Relaxed surfaces of HfTa2O6 (P42/mnm)

Miller indices refer to the conventional cell with roughly a = 4.9 Å, c = 9.0 Å. A slab's termination, or an adsorbate's site, needn't be the most stable one. Unless it was free, the lattice is the bulk crystal's, which may come from another functional.

A (110) slab (6 Hf, 36 O and 12 Ta atoms), relaxed in r2SCAN:
54
Lattice="6.9585 0 0 0 8.9602 0 0 0 24.9109" pbc="T T F"
O 0 0 7.738
O 0 2.887 7.654
O 0 6.073 7.654
O 2.086 4.48 8.64
O 4.873 4.48 8.64
O 2.094 1.574 8.85
O 4.864 1.574 8.85
Hf 0 4.48 8.814
O 2.094 7.386 8.85
O 4.864 7.386 8.85
Ta 0 1.513 8.897
Ta 0 7.448 8.897
Hf 3.479 0 8.956
Ta 3.479 3.139 9.235
Ta 3.479 5.822 9.235
O 0 0 10.333
O 0 2.979 10.372
O 0 5.982 10.372
O 3.479 0 10.847
O 3.479 2.833 11.082
O 3.479 6.128 11.082
Hf 0 0 12.455
Ta 3.479 1.269 12.455
O 1.417 1.556 12.455
O 5.542 1.556 12.455
Ta 0 3.097 12.455
O 1.498 4.48 12.455
Hf 3.479 4.48 12.455
O 5.461 4.48 12.455
Ta 0 5.863 12.455
O 1.417 7.404 12.455
O 5.542 7.404 12.455
Ta 3.479 7.691 12.455
O 3.479 2.833 13.828
O 3.479 6.128 13.828
O 3.479 0 14.064
O 0 2.979 14.539
O 0 5.982 14.539
O 0 0 14.578
Ta 3.479 3.139 15.676
Ta 3.479 5.822 15.676
Hf 3.479 0 15.955
Ta 0 1.513 16.014
Ta 0 7.448 16.014
O 2.094 1.574 16.061
O 4.864 1.574 16.061
Hf 0 4.48 16.097
O 2.094 7.386 16.061
O 4.864 7.386 16.061
O 2.086 4.48 16.271
O 4.873 4.48 16.271
O 0 0 17.173
O 0 2.887 17.257
O 0 6.073 17.257

A (100) slab (6 Hf, 36 O and 12 Ta atoms), relaxed in r2SCAN:
54
Lattice="4.9204 0 0 0 8.9602 0 0 0 29.3887" pbc="T T F"
O 0.455 1.491 7.567
O 0.784 4.48 7.592
O 0.455 7.469 7.567
Ta 0.235 2.964 8.656
Ta 0.235 5.996 8.656
Hf 4.54 0 8.831
O 3.901 4.48 9.312
O 3.803 1.815 9.534
O 3.803 7.145 9.534
O 1.156 0 10.008
O 1.517 2.959 9.998
O 1.517 6.001 9.998
Ta 2.498 1.283 11.005
Ta 2.498 7.678 11.005
Hf 2.757 4.48 11.064
O 3.619 2.933 12.026
O 3.619 6.027 12.026
O 3.521 0 12.195
O 1.118 4.48 12.28
O 1.095 1.515 12.461
O 1.095 7.445 12.461
Hf 0.116 0 13.469
Ta 0.181 3.119 13.484
Ta 0.181 5.841 13.484
O 3.905 4.48 14.375
O 4.015 1.579 14.53
O 4.015 7.382 14.53
O 1.555 2.901 14.859
O 1.555 6.059 14.859
O 1.445 0 15.014
Ta 2.641 1.361 15.905
Hf 2.576 4.48 15.92
Ta 2.641 7.6 15.905
O 3.555 2.965 16.928
O 3.555 5.995 16.928
O 3.578 0 17.109
O 1.061 4.48 17.193
O 1.159 1.547 17.363
O 1.159 7.413 17.363
Hf 0.297 0 18.325
Ta 0.038 3.197 18.384
Ta 0.038 5.763 18.384
O 3.977 1.521 19.39
O 3.617 4.48 19.381
O 3.977 7.439 19.39
O 1.343 2.665 19.854
O 1.343 6.295 19.854
O 1.441 0 20.076
Hf 2.08 4.48 20.558
Ta 2.695 1.516 20.733
Ta 2.695 7.444 20.733
O 3.244 0 21.797
O 2.916 2.989 21.821
O 2.916 5.971 21.821

A (001) slab (8 Hf, 48 O and 16 Ta atoms), relaxed in r2SCAN:
72
Lattice="4.9204 0 0 0 9.8408 0 0 0 31.5016" pbc="T T F"
O 1.158 6.089 7.347
O 3.827 3.743 7.405
O 3.811 8.781 7.42
O 1.188 1.12 7.456
Ta 2.529 7.424 7.783
Ta 2.494 2.448 7.903
Hf 0.061 4.951 8.549
Hf 0.046 0.023 8.721
O 3.483 6.214 8.989
O 1.339 8.363 9.01
O 3.577 1.399 9.137
O 1.393 3.549 9.081
O 0.929 5.895 10.408
Ta 2.593 7.473 10.405
O 1.05 1.003 10.458
Ta 2.377 2.387 10.527
O 3.925 3.925 10.465
O 3.899 8.842 10.453
Ta 4.876 4.933 11.768
O 1.391 8.334 11.761
O 3.393 6.363 11.919
O 3.51 1.517 11.99
O 1.475 3.547 11.965
Ta 0.037 9.814 12.18
O 1.11 1.153 13.429
O 4.014 4.039 13.396
O 0.819 5.914 13.405
O 3.701 8.816 13.432
Hf 2.21 7.493 13.482
Hf 2.573 2.513 13.611
Ta 0.031 9.826 14.754
O 3.548 1.445 15.046
O 1.419 3.553 15.043
Ta 0.054 4.928 14.98
O 3.359 6.351 15.004
O 1.374 8.354 15.237
O 3.835 3.933 16.228
O 1.088 1.001 16.418
O 3.879 8.734 16.422
O 0.899 5.936 16.461
Ta 2.515 7.359 16.485
Ta 2.491 2.461 16.711
Hf 0.112 9.774 17.853
O 3.57 1.293 18.036
O 1.241 3.471 18.033
Hf 4.67 4.794 17.982
O 3.279 6.373 18.059
O 1.554 8.248 18.068
Ta 2.497 2.473 19.285
O 1.05 0.93 19.475
O 0.933 5.924 19.545
O 3.935 8.74 19.5
O 3.851 3.953 19.703
Ta 2.416 7.354 19.697
Ta 4.837 0.059 20.937
O 3.51 1.443 21.007
O 1.438 3.445 21.012
O 1.464 8.362 21
Ta 0.132 4.814 21.06
O 3.39 6.392 21.056
O 1.117 1.047 22.328
O 3.853 8.739 22.384
O 3.799 3.924 22.454
O 1.023 6.073 22.476
Hf 2.507 2.423 22.743
Hf 2.521 7.336 22.915
Ta 0.034 9.839 23.562
Ta 0.069 4.863 23.682
O 3.648 1.326 24.009
O 1.35 3.506 24.045
O 3.619 6.198 24.117
O 1.367 8.544 24.06

A (210) slab (10 Hf, 60 O and 20 Ta atoms), relaxed in r2SCAN with the first 36 atoms held:
90
Lattice="8.9602 0 0 0 11.0023 0 0 0 26.7694" pbc="T T F"
Ta 1.373 1.1 11.268
Hf 4.48 1.1 11.268
Ta 7.587 1.1 11.268
O 1.531 3.006 11.903
O 4.48 3 11.901
O 7.429 3.006 11.903
O 0 8.168 12.068
O 2.949 8.167 12.073
O 6.011 8.167 12.073
Hf 0 4.401 12.368
Ta 3.107 4.401 12.368
Ta 5.854 4.401 12.368
O 0 0.633 12.668
O 2.949 0.635 12.662
O 6.011 0.635 12.662
O 1.531 5.796 12.833
O 4.48 5.801 12.835
O 7.429 5.796 12.833
Ta 1.373 7.702 13.468
Hf 4.48 7.702 13.468
Ta 7.587 7.702 13.468
O 1.531 9.607 14.103
O 4.48 9.602 14.101
O 7.429 9.607 14.103
O 0 3.768 14.268
O 2.949 3.766 14.274
O 6.011 3.766 14.274
Hf 0 0 14.568
Ta 3.107 0 14.568
Ta 5.854 0 14.568
O 0 7.235 14.868
O 2.949 7.237 14.863
O 6.011 7.237 14.863
O 1.531 1.395 15.033
O 4.48 1.4 15.035
O 7.429 1.395 15.033
O 1.593 1.546 7.137
O 7.367 1.546 7.137
O 4.48 1.32 7.481
O 0 6.031 7.927
O 2.881 6.032 7.854
O 6.08 6.032 7.854
Hf 0 2.48 8
Ta 2.966 2.319 8.124
Ta 5.994 2.319 8.124
O 4.48 3.7 8.15
O 1.574 3.777 8.439
O 7.387 3.777 8.439
Hf 4.48 5.649 8.94
Ta 1.502 5.771 9.07
Ta 7.458 5.771 9.07
O 4.48 7.731 9.234
O 1.493 7.72 9.609
O 7.467 7.72 9.609
O 0 1.626 9.723
O 2.95 1.666 9.882
O 6.01 1.666 9.882
O 4.48 10.284 10.238
Ta 3.134 8.78 10.319
Ta 5.826 8.78 10.319
Hf 0 9.115 10.347
O 0 5.228 10.394
O 2.978 5.197 10.438
O 5.982 5.197 10.438
O 1.741 10.248 10.389
O 7.22 10.248 10.389
Ta 1.517 3.244 15.675
Ta 7.443 3.244 15.675
Hf 4.48 3.288 15.701
O 1.569 5.249 16.437
O 4.48 5.178 16.415
O 7.391 5.249 16.437
O 2.66 10.388 16.451
O 6.3 10.388 16.451
Hf 0 6.458 16.651
Ta 3.219 6.703 16.69
Ta 5.741 6.703 16.69
O 0 10.329 16.651
O 2.901 2.872 16.849
O 6.059 2.872 16.849
O 0 2.971 16.793
O 4.48 8.302 17.243
O 1.534 7.777 17.548
O 7.426 7.777 17.548
Hf 4.48 10.214 17.497
Ta 1.516 9.669 17.891
Ta 7.444 9.669 17.891
O 2.947 10.14 18.954
O 6.013 10.14 18.954
O 0 9.773 19.08
